Relaxed crystal structures

K4MnCl6 (Im-3m), relaxed in r2SCAN+U:
{"group": "Im-3m", "cell": {"a": 8.886}, "sites": [["K", "8c", 0.25, 0.25, 0.25], ["Mn", "2a", 0, 0, 0], ["Cl", "12e", 0.289, 0, 0]]}

KMnCl3 (Pm-3m), relaxed in r2SCAN+U:
{"group": "Pm-3m", "cell": {"a": 5.025}, "sites": [["K", "1b", 0.5, 0.5, 0.5], ["Mn", "1a", 0, 0, 0], ["Cl", "3d", 0.5, 0, 0]]}

K3Mn2Cl7 (I4/mmm), relaxed in r2SCAN+U:
{"group": "I4/mmm", "cell": {"a": 5.023, "c": 25.485}, "sites": [["K", "2b", 0, 0, 0.5], ["K", "4e", 0, 0, 0.3191], ["Mn", "4e", 0, 0, 0.1004], ["Cl", "2a", 0, 0, 0], ["Cl", "8g", 0, 0.5, 0.0964], ["Cl", "4e", 0, 0, 0.1977]]}

Ni2MnCl6 (P-31m), relaxed in r2SCAN+U:
{"group": "P-31m", "cell": {"a": 6.164, "c": 6.084}, "sites": [["Mn", "1a", 0, 0, 0], ["Ni", "2c", "1/3", "2/3", 0], ["Cl", "6k", 0.3475, 0, 0.2222]]}

MnAl2Cl8 (C2/m), relaxed in r2SCAN+U:
{"group": "C2/m", "cell": {"a": 12.844, "b": 8.084, "c": 6.021, "beta": 86.04}, "sites": [["Mn", "2a", 0, 0, 0], ["Al", "4i", 0.1793, 0, 0.367], ["Cl", "8j", 0.0924, 0.2064, 0.2377], ["Cl", "4i", 0.1665, 0, 0.7276], ["Cl", "4i", 0.3377, 0, 0.2603]]}

K2MnCl4 (I4/mmm), relaxed in r2SCAN+U:
{"group": "I4/mmm", "cell": {"a": 5.019, "c": 15.604}, "sites": [["K", "4e", 0, 0, 0.3596], ["Mn", "2a", 0, 0, 0], ["Cl", "4c", 0, 0.5, 0], ["Cl", "4e", 0, 0, 0.1621]]}

Ba2MnCl6 (Fm-3m), relaxed in r2SCAN+U:
{"group": "Fm-3m", "cell": {"a": 9.777}, "sites": [["Ba", "8c", 0.25, 0.25, 0.25], ["Mn", "4a", 0, 0, 0], ["Cl", "24e", 0.2527, 0, 0]]}

Ra2MnCl6 (Fm-3m), relaxed in r2SCAN+U:
{"group": "Fm-3m", "cell": {"a": 9.909}, "sites": [["Ra", "8c", 0.25, 0.25, 0.25], ["Mn", "4a", 0, 0, 0], ["Cl", "24e", 0.251, 0, 0]]}

Ra2MnCl6 (R-3), relaxed in r2SCAN+U:
{"group": "R-3", "cell": {"a": 7.214, "c": 16.741}, "sites": [["Ra", "6c", 0, 0, 0.2525], ["Mn", "3a", 0, 0, 0], ["Cl", "18f", 0.2183, 0.3268, 0.0841]]}

Ba2MnCl6 (R-3), relaxed in r2SCAN+U:
{"group": "R-3", "cell": {"a": 7.244, "c": 16.206}, "sites": [["Ba", "6c", 0, 0, 0.2555], ["Mn", "3a", 0, 0, 0], ["Cl", "18f", 0.2371, 0.3232, 0.0852]]}

Ra2MnCl6 (P-3), relaxed in r2SCAN+U:
{"group": "P-3", "cell": {"a": 7.195, "c": 5.476}, "sites": [["Ra", "2d", "1/3", "2/3", 0.7475], ["Mn", "1a", 0, 0, 0], ["Cl", "6g", 0.2226, 0.3461, 0.2411]]}

Ra2MnCl6 (P-3m1), relaxed in r2SCAN+U:
{"group": "P-3m1", "cell": {"a": 7.068, "c": 5.573}, "sites": [["Ra", "2d", "1/3", "2/3", 0.7492], ["Mn", "1a", 0, 0, 0], ["Cl", "6i", 0.1734, 0.8266, 0.2432]]}

K2MnCl6 (Fm-3m), relaxed in r2SCAN+U:
{"group": "Fm-3m", "cell": {"a": 9.71}, "sites": [["K", "8c", 0.25, 0.25, 0.25], ["Mn", "4a", 0, 0, 0], ["Cl", "24e", 0.2359, 0, 0]]}

Ra2MnCl6 (R-3), relaxed in r2SCAN:
{"group": "R-3", "cell": {"a": 7.196, "c": 16.738}, "sites": [["Ra", "6c", 0, 0, 0.2524], ["Mn", "3a", 0, 0, 0], ["Cl", "18f", 0.2162, 0.3263, 0.0838]]}
